Relaxed structures: P63/m Nb3Te4(10-10) on P41212 SiO2(001)

2 cells of Nb3Te4(10-10) on 3 of SiO2(001), with [0001] along [110]; the film is strained by −2.3% and −4.0% in the plane and +3.0% along its normal. The learned potential PET-MAD placed the film on the substrate, for up to three pairs of terminations. DFT then relaxed up to 6 Å on each side of the interface, with the rest of the substrate held and the rest of the film rigid, and the same atoms of each slab alone.

The interface (24 Nb, 66 O, 33 Si and 32 Te atoms), relaxed in r2SCAN+rVV10:
155
Lattice="4.9536 4.9536 0 -9.9073 4.9536 0 0 0 50.4" pbc="T T F"
O -0.788 1.311 6.958
O -5.742 6.264 6.958
O -0.788 6.264 6.958
Si 0.475 0.944 7.703
Si -4.478 5.897 7.703
Si 0.475 5.897 7.703
O -8.805 4.433 7.87
O -3.851 4.433 7.87
O 1.103 4.433 7.87
O -3.611 1.916 8.639
O 1.343 1.916 8.639
O -3.611 6.87 8.639
Si -3.424 3.457 9.089
Si 1.529 3.457 9.089
Si -3.424 8.41 9.089
O -6.844 3.669 9.526
O -1.89 3.669 9.526
O 3.064 3.669 9.526
O -4.367 3.775 10.368
O 0.586 3.775 10.368
O -4.367 8.728 10.368
Si -5.907 3.99 10.801
Si -0.953 3.99 10.801
Si -5.907 8.944 10.801
O -6.117 5.529 11.239
O -1.163 5.53 11.239
O 3.791 5.529 11.239
O -1.302 3.046 12.059
O -6.256 7.999 12.059
O -1.302 7.999 12.059
Si -1.513 1.512 12.509
Si -6.466 6.466 12.509
Si -1.513 6.466 12.509
O -7.999 6.256 12.959
O -3.046 6.256 12.959
O 1.908 6.256 12.959
O -0.569 1.174 13.773
O -5.523 6.128 13.773
O -0.569 6.128 13.773
Si 0.964 0.964 14.223
Si -3.989 5.918 14.223
Si 0.964 5.918 14.223
O -8.733 4.385 14.672
O -3.779 4.385 14.672
O 1.174 4.385 14.672
O -3.651 1.908 15.486
O 1.302 1.908 15.486
O -3.651 6.862 15.486
Si -3.441 3.441 15.936
Si 1.512 3.441 15.936
Si -3.441 8.395 15.936
O -6.862 3.651 16.386
O -1.908 3.651 16.386
O 3.046 3.651 16.386
O -4.385 3.779 17.2
O 0.569 3.779 17.2
O -4.385 8.733 17.2
Si -5.918 3.989 17.65
Si -0.964 3.989 17.65
Si 3.989 3.989 17.65
O -6.128 5.523 18.1
O -1.174 5.523 18.1
O 3.779 5.523 18.1
O -1.302 3.046 18.914
O -6.256 7.999 18.914
O -1.302 7.999 18.914
Si -1.513 1.512 19.364
Si -6.466 6.466 19.364
Si -1.513 6.466 19.364
O -8.015 6.213 19.72
O -3.064 6.363 19.809
O 1.925 6.207 19.872
O -0.55 1.242 20.635
O -5.527 6.043 20.617
O -0.589 6.121 20.628
Si -8.919 5.935 21.022
Si -3.974 5.919 21.061
Si 0.932 5.916 21.123
O -3.514 4.423 21.458
O -3.862 9.338 21.477
O 1.053 4.397 21.64
O 1.542 1.9 22.216
O -3.734 1.964 22.354
O -3.806 6.879 22.366
Si -3.493 8.41 22.732
Si 1.53 3.402 22.822
Si -3.337 3.473 22.765
O -6.871 3.57 23.086
O 3.053 3.85 23.199
O -1.883 3.486 23.41
O -4.423 4.072 23.825
O -0.85 1.16 24.116
O 0.594 3.373 24.123
O -4.302 8.917 24.089
Si -5.954 4.317 24.182
Si 3.995 4.531 24.353
O -6.442 5.843 24.447
Si -0.909 2.791 24.569
Nb -5.846 7.296 25.909
Nb -7.964 5.257 26.017
O -1.273 2.998 26.055
Te -3.653 5.753 26.409
Te -6.046 3.162 26.47
Te 4.461 4.95 27.287
Te 1.908 2.538 27.565
Nb -3.502 8.06 27.883
Nb -5.995 5.524 27.996
Te -4.208 3.797 29.591
Te -1.743 6.286 29.582
Te -7.718 4.77 30.118
Te -5.223 7.289 30.092
Te -0.766 2.794 30.166
Te 1.717 5.274 30.168
Nb 1.923 2.579 30.691
Nb 4.385 5.075 30.716
Nb -2.529 4.591 31.635
Nb -0.052 7.068 31.635
Nb -5.411 4.97 31.808
Nb -2.935 7.447 31.808
Nb -0.009 2.042 32.777
Nb 2.468 4.519 32.777
Te -7.234 6.779 33.27
Te -4.757 9.255 33.27
Te -2.759 2.329 33.377
Te -0.283 4.806 33.377
Te -6.239 3.302 33.881
Te -3.763 5.779 33.881
Nb -1.971 4.009 35.578
Nb 0.506 6.485 35.578
Te 0.016 2.048 35.871
Te 2.493 4.524 35.871
Te -4.24 3.8 37.157
Te -1.763 6.277 37.157
Nb -2.258 1.836 37.454
Nb 0.219 4.313 37.454
Te 1.917 2.612 39.267
Te 4.394 5.088 39.267
Te -1.532 3.58 39.644
Te -7.021 4.114 39.56
Te 0.944 6.056 39.644
Te -4.544 6.591 39.56
Nb -4.307 3.878 40.151
Nb -1.831 6.355 40.151
Nb -8.757 5.856 41.316
Nb -6.28 8.333 41.316
Nb -1.808 1.378 41.432
Nb 0.669 3.855 41.432
Nb -6.363 3.452 42.126
Nb -3.886 5.929 42.126
Te -3.704 3.271 42.871
Te -1.227 5.748 42.871
Te -6.515 6.086 43.15
Te -4.038 8.563 43.15
Te -0.109 2.155 43.449
Te 2.368 4.631 43.449

The strained slab of P63/m Nb3Te4(10-10) alone (24 Nb and 32 Te atoms), relaxed in r2SCAN+rVV10:
56
Lattice="4.9536 4.9536 0 -9.9073 4.9536 0 0 0 30.72" pbc="T T F"
Nb -8.296 4.999 6.713
Te -3.916 5.573 6.72
Nb -5.819 7.476 6.713
Te -1.439 8.05 6.72
Te 1.727 2.406 8.119
Te 4.203 4.883 8.119
Nb -6.184 5.364 8.381
Nb -3.707 7.841 8.381
Te -4.437 3.631 10.129
Te -1.96 6.107 10.129
Te -7.894 4.593 10.65
Te -5.417 7.07 10.65
Te -0.97 2.628 10.757
Te 1.507 5.105 10.757
Nb 1.73 2.4 11.248
Nb 4.207 4.877 11.248
Nb -2.735 4.411 12.195
Nb -0.258 6.888 12.195
Nb -5.617 4.79 12.368
Nb -3.141 7.266 12.368
Nb -0.215 1.862 13.337
Nb 2.262 4.339 13.337
Te -7.44 6.598 13.83
Te -4.963 9.075 13.83
Te -2.965 2.149 13.937
Te -0.488 4.626 13.937
Te -3.969 5.599 14.441
Te -1.492 8.075 14.441
Nb -2.177 3.829 16.138
Nb 0.3 6.305 16.138
Te -0.19 1.867 16.431
Te 2.287 4.344 16.431
Te -4.446 3.62 17.717
Te -1.969 6.097 17.717
Nb -2.464 1.656 18.013
Nb 0.013 4.133 18.013
Te 1.711 2.431 19.826
Te 4.188 4.908 19.826
Te -7.226 3.934 20.12
Te -4.75 6.411 20.12
Te -1.738 3.4 20.204
Te 0.738 5.876 20.204
Nb -4.513 3.698 20.711
Nb -2.037 6.175 20.711
Nb -8.963 5.676 21.876
Nb -6.486 8.153 21.876
Nb -2.014 1.198 21.991
Nb 0.463 3.675 21.991
Nb -4.092 5.749 22.686
Nb -1.615 8.226 22.686
Te -3.91 3.091 23.431
Te -1.433 5.568 23.431
Te -6.721 5.906 23.71
Te -4.244 8.383 23.71
Te -0.315 1.974 24.009
Te 2.162 4.451 24.009

The interface (24 Nb, 66 O, 33 Si and 32 Te atoms), relaxed in r2SCAN+rVV10:
155
Lattice="4.9536 4.9536 0 -9.9073 4.9536 0 0 0 51.2" pbc="T T F"
O -1.911 1.301 6.525
O -6.864 6.255 6.525
O -1.911 6.255 6.525
Si -8.001 5.896 7.45
Si -3.047 5.896 7.45
Si 1.907 5.896 7.45
O -8.646 4.457 7.75
O -3.693 4.457 7.75
O 1.261 4.457 7.75
O -3.732 1.936 8.522
O 1.221 1.936 8.522
O -3.732 6.889 8.522
Si -3.45 3.454 8.997
Si 1.504 3.454 8.997
Si -3.45 8.407 8.997
O -6.868 3.633 9.47
O -1.915 3.633 9.47
O 3.039 3.633 9.47
O -4.394 3.786 10.258
O 0.56 3.786 10.258
O -4.394 8.74 10.258
Si -5.921 3.989 10.725
Si -0.968 3.989 10.725
Si 3.986 3.989 10.725
O -6.139 5.525 11.168
O -1.185 5.525 11.168
O 3.769 5.525 11.168
O -1.302 3.046 11.989
O -6.256 7.999 11.989
O -1.302 7.999 11.989
Si -1.513 1.512 12.439
Si -6.466 6.466 12.439
Si -1.513 6.466 12.439
O -7.999 6.256 12.889
O -3.046 6.256 12.889
O 1.908 6.256 12.889
O -0.569 1.174 13.703
O -5.523 6.128 13.703
O -0.569 6.128 13.703
Si 0.964 0.964 14.153
Si -3.989 5.918 14.153
Si 0.964 5.918 14.153
O -8.733 4.385 14.603
O -3.779 4.385 14.603
O 1.174 4.385 14.603
O -3.651 1.908 15.417
O 1.302 1.908 15.417
O -3.651 6.862 15.417
Si -3.441 3.441 15.867
Si 1.512 3.441 15.867
Si -3.441 8.395 15.867
O -6.862 3.651 16.317
O -1.908 3.651 16.317
O 3.046 3.651 16.317
O -4.385 3.779 17.131
O 0.569 3.779 17.131
O -4.385 8.733 17.131
Si -5.918 3.989 17.581
Si -0.964 3.989 17.581
Si 3.989 3.989 17.581
O -6.128 5.523 18.031
O -1.174 5.523 18.031
O 3.779 5.523 18.031
O -1.302 3.046 18.845
O -6.256 7.999 18.845
O -1.302 7.999 18.845
Si -1.513 1.512 19.294
Si -6.466 6.466 19.294
Si -1.513 6.466 19.294
O -8.031 6.222 19.574
O 1.929 6.201 19.791
O -3.04 6.283 19.824
O -0.528 1.238 20.57
O -5.54 6.08 20.562
O -0.586 6.152 20.554
Si -8.87 5.935 20.911
Si 0.921 5.875 21.012
Si -4.007 5.959 21.085
O 0.966 4.33 21.45
O -8.677 4.405 21.38
O -3.685 4.461 21.615
O 1.667 1.917 22.067
O -3.747 1.875 22.275
O -3.83 6.968 22.345
Si 1.524 3.415 22.662
Si -3.469 3.381 22.796
Si -3.589 8.515 22.753
O 2.893 4.107 23.134
O -7.017 3.686 23.317
O -1.969 3.376 23.358
O 0.522 3.235 23.908
O -4.58 9.12 23.871
O -4.529 3.672 23.993
Si 3.899 4.951 24.109
Si -0.898 2.454 24.191
Si -5.987 3.182 24.438
O 3.36 4.793 25.642
O -1.348 7.325 25.676
O -1.103 2.56 25.777
Nb -0.692 1.254 27.205
Nb 2.264 4.008 27.257
Te -8.547 4.411 27.338
Te -5.988 6.842 27.441
Te -0.18 3.63 28.716
Te 2.168 6.162 28.916
Nb -8.268 6.539 29.049
Nb -5.749 9.078 29.163
Te -6.495 4.847 30.773
Te -4 7.321 30.778
Te -0.011 0.897 31.311
Te 2.456 3.339 31.308
Te -2.992 3.867 31.407
Te -0.522 6.347 31.409
Nb -0.299 3.657 31.884
Nb 2.18 6.11 31.906
Nb -4.789 5.624 32.842
Nb -2.312 8.101 32.842
Nb -7.644 6.029 33.015
Nb -5.167 8.506 33.015
Nb -2.24 3.104 33.984
Nb 0.237 5.581 33.984
Te 0.454 2.898 34.477
Te 2.931 5.375 34.477
Te -5.004 3.377 34.584
Te -2.527 5.854 34.584
Te -8.453 4.381 35.088
Te -5.976 6.858 35.088
Nb -4.206 5.066 36.785
Nb -1.729 7.543 36.785
Te -2.245 3.079 37.078
Te 0.231 5.556 37.078
Te -6.474 4.858 38.364
Te -3.998 7.335 38.364
Nb -4.51 2.876 38.661
Nb -2.033 5.353 38.661
Te -0.332 3.655 40.474
Te 2.144 6.132 40.474
Te -9.265 5.162 40.767
Te -6.788 7.639 40.767
Te -3.777 4.627 40.851
Te -1.3 7.104 40.851
Nb -6.552 4.925 41.358
Nb -4.075 7.402 41.358
Nb -1.1 1.945 42.523
Nb 1.377 4.422 42.523
Nb -4.052 2.426 42.639
Nb -1.575 4.902 42.639
Nb -8.603 4.505 43.333
Nb -6.126 6.981 43.333
Te -5.945 4.322 44.078
Te -3.469 6.799 44.078
Te 1.146 2.18 44.357
Te 3.623 4.656 44.357
Te -2.352 3.204 44.656
Te 0.125 5.681 44.656

The interface (24 Nb, 66 O, 33 Si and 32 Te atoms), relaxed in r2SCAN+rVV10:
155
Lattice="4.9536 4.9536 0 -9.9073 4.9536 0 0 0 50.4" pbc="T T F"
O -0.788 1.311 6.692
O -5.742 6.264 6.692
O -0.788 6.264 6.692
Si 0.475 0.944 7.436
Si -4.478 5.897 7.436
Si 0.475 5.897 7.436
O -8.805 4.433 7.603
O -3.851 4.433 7.603
O 1.103 4.433 7.603
O -3.611 1.916 8.372
O 1.343 1.916 8.372
O -3.611 6.87 8.372
Si -3.424 3.457 8.822
Si 1.529 3.457 8.822
Si -3.424 8.41 8.822
O -6.844 3.669 9.259
O -1.89 3.669 9.259
O 3.064 3.669 9.259
O -4.367 3.775 10.101
O 0.586 3.775 10.101
O -4.367 8.728 10.101
Si -5.907 3.99 10.534
Si -0.953 3.99 10.534
Si -5.907 8.944 10.534
O -6.117 5.529 10.973
O -1.163 5.53 10.973
O 3.791 5.529 10.973
O -1.302 3.046 11.793
O -6.256 7.999 11.793
O -1.302 7.999 11.793
Si -1.513 1.512 12.242
Si -6.466 6.466 12.242
Si -1.513 6.466 12.242
O -7.999 6.256 12.692
O -3.046 6.256 12.692
O 1.908 6.256 12.692
O -0.569 1.174 13.506
O -5.523 6.128 13.506
O -0.569 6.128 13.506
Si 0.964 0.964 13.956
Si -3.989 5.918 13.956
Si 0.964 5.918 13.956
O -8.733 4.385 14.406
O -3.779 4.385 14.406
O 1.174 4.385 14.406
O -3.651 1.908 15.22
O 1.302 1.908 15.22
O -3.651 6.862 15.22
Si -3.441 3.441 15.67
Si 1.512 3.441 15.67
Si -3.441 8.395 15.67
O -6.862 3.651 16.12
O -1.908 3.651 16.12
O 3.046 3.651 16.12
O -4.385 3.779 16.934
O 0.569 3.779 16.934
O -4.385 8.733 16.934
Si -5.918 3.989 17.384
Si -0.964 3.989 17.384
Si 3.989 3.989 17.384
O -6.128 5.523 17.834
O -1.174 5.523 17.834
O 3.779 5.523 17.834
O -1.302 3.046 18.648
O -6.256 7.999 18.648
O -1.302 7.999 18.648
Si -1.513 1.512 19.098
Si -6.466 6.466 19.098
Si -1.513 6.466 19.098
O -3.062 6.299 19.477
O 1.879 6.363 19.498
O -7.972 6.197 19.657
O -0.621 1.068 20.335
O -5.482 6.09 20.349
O -0.576 6.149 20.381
Si -3.93 5.918 20.774
Si 0.986 5.988 20.783
Si 0.89 0.906 20.856
O 1.282 4.43 21.108
O -3.538 4.401 21.19
O -3.933 9.314 21.422
O -3.556 6.843 22.041
O 0.999 1.944 22.074
O -3.597 1.964 22.064
Si 1.467 3.452 22.375
Si -3.4 3.501 22.53
Si -3.598 8.328 22.66
O 3.022 3.305 22.752
O -1.977 3.648 23.304
O -7.148 3.903 23.25
O -4.548 4.032 23.538
O 0.573 4.057 23.57
O -4.626 8.312 23.907
Si -0.871 4.653 23.968
Si -5.957 4.515 24.1
O -1.169 6.158 24.067
Si -6.162 7.806 24.134
O -6.103 6.122 24.233
O 2.996 3.563 25.335
Te -0.985 7.888 26.325
Te -3.442 5.287 26.421
Te -2.396 1.761 26.576
Te -0.026 4.221 26.673
Te -4.426 8.778 27.129
Te -6.979 6.209 27.243
Nb 2.76 3.983 27.415
Nb 0.208 1.542 27.685
Nb 0.335 6.551 28.424
Nb -2.625 6.998 28.39
Nb -2.239 3.978 28.504
Nb -5.119 4.463 28.475
Nb -7.682 7.028 29.741
Nb -5.189 9.496 29.695
Te 1.989 4.797 30.038
Te -0.497 2.307 30.223
Te -7.367 4.236 30.236
Te -4.867 6.723 30.202
Te -1.408 5.738 30.524
Te -3.901 3.231 30.616
Nb -5.623 4.973 32.405
Nb -3.146 7.45 32.405
Te -7.584 6.96 32.697
Te -5.107 9.437 32.697
Te -3.355 5.181 33.983
Te -0.878 7.658 33.983
Nb -7.796 4.686 34.28
Nb -5.319 7.163 34.28
Te 0.338 1.532 35.981
Te 2.815 4.008 35.981
Te -6.119 5.481 36.48
Te -3.643 7.957 36.48
Te -3.142 2.527 36.591
Te -0.665 5.003 36.591
Nb -3.36 5.211 37.085
Nb -0.883 7.687 37.085
Nb -1.325 0.7 38.05
Nb 1.151 3.177 38.05
Nb -8.377 5.248 38.224
Nb -5.9 7.725 38.224
Nb -3.868 3.233 39.198
Nb -1.391 5.71 39.198
Te -6.56 3.447 39.701
Te -4.083 5.924 39.701
Te -1.109 2.953 39.798
Te 1.368 5.429 39.798
Te -7.564 6.917 40.282
Te -5.087 9.394 40.282
Nb -1.9 1.26 42.046
Nb 0.577 3.737 42.046
Te -3.918 3.293 42.337
Te -1.441 5.769 42.337
Te 0.39 1.448 43.708
Nb -1.51 3.358 43.699
Te 2.867 3.925 43.708
Nb 0.967 5.835 43.699

The strained slab of P63/m Nb3Te4(10-10) alone (24 Nb and 32 Te atoms), relaxed in r2SCAN+rVV10:
56
Lattice="4.9536 4.9536 0 -9.9073 4.9536 0 0 0 30.72" pbc="T T F"
Te -3.418 5.225 6.664
Te -0.941 7.702 6.663
Te -2.416 1.744 6.999
Te 0.061 4.221 6.999
Te -7.026 6.358 7.334
Te -4.549 8.835 7.334
Nb 0.212 1.597 8.04
Nb 2.689 4.074 8.04
Nb -5.142 4.469 8.698
Nb -2.665 6.946 8.698
Nb -2.203 4.008 8.817
Nb 0.274 6.485 8.817
Nb -7.673 7.002 10.026
Nb -5.196 9.479 10.026
Te -7.366 4.219 10.493
Te -4.889 6.696 10.493
Te -0.489 2.297 10.597
Te 1.987 4.773 10.597
Te -3.927 3.253 10.879
Te -1.45 5.73 10.879
Nb -5.612 4.933 12.706
Nb -3.135 7.41 12.706
Te -7.573 6.92 12.999
Te -5.096 9.397 12.999
Te -3.344 5.141 14.285
Te -0.867 7.618 14.285
Nb -7.785 4.646 14.581
Nb -5.308 7.122 14.581
Te 0.349 1.491 16.282
Te 2.826 3.968 16.282
Te -6.109 5.44 16.782
Te -3.632 7.917 16.782
Te -3.131 2.486 16.893
Te -0.655 4.963 16.893
Nb -3.35 5.17 17.387
Nb -0.873 7.647 17.387
Nb -1.315 0.66 18.352
Nb 1.162 3.136 18.352
Nb -8.366 5.208 18.525
Nb -5.889 7.684 18.525
Nb -3.857 3.192 19.5
Nb -1.38 5.669 19.5
Te -6.549 3.406 20.002
Te -4.072 5.883 20.002
Te -1.098 2.912 20.1
Te 1.379 5.389 20.1
Te -7.553 6.877 20.584
Te -5.076 9.354 20.584
Nb -1.889 1.22 22.348
Nb 0.588 3.696 22.348
Te -3.907 3.252 22.638
Te -1.431 5.729 22.638
Te 0.401 1.408 24.01
Nb -1.499 3.318 24
Te 2.878 3.885 24.01
Nb 0.978 5.795 24
